Relaxed point defects in Pr5Si4 (P6/mmm)

Each is one defect in a periodic cell, named by the atoms that it adds and removes. Nearby atoms may have rearranged, and its site needn't be the most stable one. Unless it was free, the lattice is the bulk crystal's, which may come from another functional.

One interstitial N atom (NPr30Si24, net moment 4.4 μB), relaxed in r2SCAN with the lattice free:
55
Lattice="-5.4968 -9.5838 0 10.9936 0 0 0 0 13.3985" pbc="T T T"
Si -4.284 -7.491 2.204
Si 4.3 -7.491 2.204
Pr -2.74 -4.794 2.217
Pr 2.757 -4.794 2.217
Si -1.197 -2.097 2.204
Si 1.213 -2.097 2.204
Si 0.008 -6.372 2.266
Si 5.505 -3.216 2.266
Si 2.373 -0.002 2.27
Pr 5.505 -0.002 2.336
Si 8.637 -0.002 2.27
Pr -2.105 -7.584 4.489
Pr 2.122 -7.584 4.489
Pr 5.505 -5.638 4.457
Pr 0.008 -3.95 4.457
Pr 3.391 -2.004 4.489
Pr 7.619 -2.004 4.489
Pr 0.008 -0.002 4.45
Si -4.3 -7.512 6.693
Si 4.316 -7.512 6.693
Si 0.008 -6.384 6.693
Pr -2.74 -4.794 6.693
Pr 2.757 -4.794 6.693
Si 5.505 -3.204 6.693
Si -1.181 -2.076 6.693
Si 1.197 -2.076 6.693
Si 2.394 -0.002 6.693
Pr 5.505 -0.002 6.693
Si 8.616 -0.002 6.693
Pr -2.105 -7.584 8.896
Pr 2.122 -7.584 8.896
Pr 5.505 -5.638 8.928
Pr 0.008 -3.95 8.928
Pr 3.391 -2.004 8.896
Pr 7.619 -2.004 8.896
Pr 0.008 -0.002 8.935
Pr 5.505 -0.002 11.05
Si 0.008 -6.372 11.119
Si 5.505 -3.216 11.119
Si 2.373 -0.002 11.115
Si 8.637 -0.002 11.115
Si -4.283 -7.491 11.181
Si 4.3 -7.491 11.181
Pr -2.74 -4.794 11.168
Pr 2.757 -4.794 11.168
Si -1.197 -2.097 11.181
Si 1.213 -2.097 11.181
Pr -1.965 -7.735 13.392
Pr 1.982 -7.735 13.392
Pr 5.505 -5.613 13.392
Pr 0.008 -3.976 13.392
Pr 3.532 -1.854 13.392
Pr 7.478 -1.854 13.392
Pr 0.008 -0.002 13.392
N 5.505 -0.002 13.392
